Relaxed surfaces of Ca2CuSi3 (Fmmm)

Miller indices refer to the conventional cell with roughly a = 8.1 Å, b = 8.7 Å, c = 14.0 Å. A slab's termination, or an adsorbate's site, needn't be the most stable one. Unless it was free, the lattice is the bulk crystal's, which may come from another functional.

A (001) slab with Ca2 beyond the crystal's formula (Ca10Cu4Si12), relaxed in r2SCAN:
26
Lattice="5.914 0 0 -0.466 5.8956 0 0 0 28.927" pbc="T T F"
Ca 4.319 1.474 7.735
Ca 1.129 4.422 7.735
Si 1.363 1.475 8.565
Si 4.085 4.421 8.565
Cu 2.724 2.948 9.814
Si 0 0 9.852
Ca 2.957 0 10.952
Ca -0.233 2.948 10.952
Cu 0 0 12.149
Si 2.724 2.948 12.111
Si 1.35 1.461 13.291
Si 4.098 4.435 13.291
Ca 4.304 1.488 14.463
Ca 1.144 4.408 14.463
Si 1.35 1.461 15.636
Si 4.098 4.435 15.636
Cu 0 0 16.778
Si 2.724 2.948 16.816
Ca 2.957 0 17.975
Ca -0.233 2.948 17.975
Si 0 0 19.075
Cu 2.724 2.948 19.113
Si 1.363 1.475 20.362
Si 4.085 4.421 20.362
Ca 4.319 1.474 21.192
Ca 1.129 4.422 21.192

A (001) slab with Ca12Si14 beyond the crystal's formula (Ca20Cu4Si26), relaxed in r2SCAN:
50
Lattice="5.914 0 0 0.932 11.7912 0 0 0 31.1993" pbc="T T F"
Ca 2.958 0.01 8.919
Ca 0.322 2.976 8.898
Ca 3.416 5.895 8.853
Ca 6.523 8.831 8.881
Si 5.913 0.008 9.656
Si 3.299 2.942 9.677
Si 3.547 8.859 9.662
Si 1.847 4.424 10.934
Si 5.002 7.372 10.91
Si 4.562 1.457 11.006
Si 2.285 10.342 10.99
Ca 1.641 1.519 12.128
Ca 4.781 4.415 12.116
Ca 2.064 7.374 12.099
Ca 5.209 10.281 12.112
Si 1.836 4.445 13.298
Si 5.009 7.341 13.268
Si 2.247 10.353 13.327
Si 4.608 1.451 13.352
Cu 6.372 5.899 14.412
Si 3.646 8.84 14.444
Si 3.204 2.953 14.488
Cu 0.941 11.79 14.476
Ca 2.97 0.008 15.615
Ca 0.247 2.95 15.615
Ca 3.409 5.893 15.584
Ca 6.6 8.836 15.584
Si 6.366 5.891 16.711
Cu 3.647 8.845 16.723
Si 0.01 0.004 16.756
Cu 3.198 2.945 16.788
Si 4.962 7.392 17.848
Si 4.561 1.502 17.931
Si 1.82 4.399 17.901
Si 2.341 10.282 17.872
Ca 1.592 1.469 19.1
Ca 4.789 4.429 19.084
Ca 2.015 7.325 19.071
Ca 5.293 10.353 19.088
Si 5.008 7.386 20.194
Si 2.303 10.293 20.209
Si 4.568 1.472 20.29
Si 1.809 4.419 20.265
Si 6.271 5.902 21.522
Si 3.657 8.836 21.543
Si 1.041 11.776 21.538
Ca 3.047 0.013 22.319
Ca 0.24 2.948 22.346
Ca 3.334 5.868 22.301
Ca 0.698 8.833 22.28

A (001) slab with Ca10Si14 beyond the crystal's formula (Ca18Cu4Si26), relaxed in r2SCAN:
48
Lattice="5.914 0 0 0.932 11.7912 0 0 0 31.1993" pbc="T T F"
Ca 2.956 0.017 8.943
Ca 0.292 2.951 8.996
Ca 6.548 8.881 8.969
Si 5.912 0.018 9.701
Si 3.27 2.916 9.699
Si 3.569 8.895 9.673
Si 1.86 4.394 10.933
Si 4.983 7.391 10.879
Si 4.535 1.45 11.038
Si 2.31 10.363 11.016
Ca 2.062 7.347 12.026
Ca 4.78 4.438 12.062
Ca 5.21 10.286 12.142
Ca 1.637 1.516 12.167
Si 5.019 7.358 13.226
Si 1.828 4.424 13.28
Si 2.247 10.359 13.339
Si 4.604 1.446 13.37
Cu 6.367 5.896 14.388
Si 3.647 8.826 14.429
Cu 0.01 0.001 14.494
Si 3.202 2.962 14.506
Ca 2.969 0.009 15.628
Ca 0.243 2.951 15.627
Ca 3.413 5.892 15.573
Ca 6.601 8.835 15.571
Si 6.368 5.881 16.694
Cu 3.646 8.842 16.705
Si 0.009 0.018 16.77
Cu 3.203 2.947 16.811
Si 4.966 7.397 17.829
Si 1.828 4.419 17.919
Si 2.341 10.276 17.86
Si 4.551 1.485 17.973
Ca 2.019 7.328 19.033
Ca 4.79 4.405 19.138
Ca 5.292 10.348 19.058
Ca 1.594 1.496 19.174
Si 5.035 7.394 20.161
Si 2.278 10.271 20.183
Si 4.587 1.452 20.32
Si 1.796 4.45 20.267
Si 6.3 5.927 21.5
Si 3.658 8.825 21.499
Si 1.019 11.739 21.526
Ca 3.364 5.893 22.204
Ca 3.954 11.754 22.231
Ca 0.7 8.827 22.256
